Relaxed structures: CH on Bi2Te2Se

In the stack, the two sheets are strained by up to about 3% to share a cell.

The stack (Bi14C42H42Se7Te14), relaxed in r2SCAN+rVV10:
119
Lattice="11.4596 0 0 -5.7298 9.9243 0 0 0 26.8709" pbc="T T F"
Te 0 0 7.013
Te 7.367 1.418 7.013
Te 3.274 2.835 7.013
Te -0.818 4.253 7.012
Te 6.548 5.671 7.012
Te 2.456 7.089 7.012
Te -1.637 8.507 7.012
Bi 4.911 0.945 8.758
Bi 0.819 2.363 8.758
Bi 8.186 3.781 8.758
Bi 4.092 5.199 8.758
Bi 0 6.616 8.757
Bi -4.092 8.034 8.758
Bi 3.274 9.452 8.758
Se 2.455 0.473 10.623
Se 9.823 1.89 10.623
Se 5.73 3.308 10.623
Se 1.637 4.727 10.623
Se -2.455 6.143 10.623
Se 4.912 7.562 10.623
Se 0.818 8.979 10.623
Bi 0 0 12.487
Bi 7.367 1.417 12.487
Bi 3.274 2.835 12.487
Bi -0.819 4.253 12.487
Bi 6.548 5.672 12.487
Bi 2.456 7.089 12.487
Bi -1.637 8.507 12.487
Te 4.912 0.945 14.236
Te 0.818 2.362 14.235
Te 8.187 3.78 14.235
Te 4.092 5.199 14.236
Te 0 6.616 14.236
Te -4.094 8.034 14.236
Te 3.274 9.453 14.234
H 4.129 0.169 17.198
H 1.674 0.642 17.195
H 10.678 1.115 17.195
H 8.222 1.587 17.195
H 5.768 2.061 17.197
H 3.311 2.533 17.194
H 0.856 3.007 17.2
H -1.599 3.478 17.195
H 7.402 3.951 17.199
H 4.95 4.422 17.198
H 2.492 4.896 17.196
H 0.037 5.367 17.197
H -2.418 5.841 17.194
H 6.585 6.313 17.195
H 4.13 6.787 17.196
H 1.675 7.259 17.195
H -0.782 7.732 17.197
H -3.235 8.204 17.199
H 5.766 8.677 17.195
H 3.311 9.148 17.201
H 0.856 9.622 17.195
C 4.13 0.17 18.305
C 1.674 0.642 18.303
C 10.678 1.115 18.303
C 8.223 1.587 18.303
C 5.767 2.061 18.304
C 3.311 2.533 18.303
C 0.856 3.006 18.306
C -1.6 3.478 18.303
C 7.403 3.951 18.306
C 4.949 4.423 18.305
C 2.493 4.896 18.304
C 0.037 5.368 18.305
C -2.419 5.841 18.303
C 6.585 6.314 18.303
C 4.13 6.787 18.304
C 1.674 7.259 18.303
C -0.782 7.732 18.304
C -3.236 8.204 18.305
C 5.767 8.677 18.304
C 3.311 9.149 18.307
C 0.856 9.622 18.303
C 0.31 0.17 18.766
C 9.314 0.643 18.767
C 6.858 1.115 18.766
C 4.403 1.588 18.766
C 1.947 2.06 18.766
C -0.509 2.533 18.767
C 8.495 3.005 18.766
C 6.04 3.478 18.768
C 3.584 3.951 18.766
C 1.129 4.423 18.767
C -1.327 4.896 18.766
C 7.677 5.369 18.766
C 5.221 5.841 18.766
C 2.766 6.314 18.766
C 0.31 6.786 18.766
C -2.146 7.259 18.767
C 6.858 7.731 18.766
C 4.403 8.204 18.767
C 1.947 8.676 18.767
C -0.509 9.149 18.767
C -2.964 9.622 18.767
H 0.31 0.17 19.873
H 9.314 0.644 19.874
H 6.859 1.115 19.873
H 4.402 1.588 19.873
H 1.948 2.06 19.873
H -0.509 2.533 19.873
H 8.496 3.005 19.873
H 6.039 3.478 19.875
H 3.584 3.95 19.873
H 1.129 4.424 19.874
H -1.327 4.896 19.873
H 7.677 5.369 19.873
H 5.221 5.842 19.873
H 2.766 6.314 19.872
H 0.31 6.786 19.873
H -2.145 7.258 19.874
H 6.858 7.731 19.873
H 4.404 8.203 19.874
H 1.946 8.676 19.874
H -0.508 9.149 19.873
H -2.965 9.622 19.874
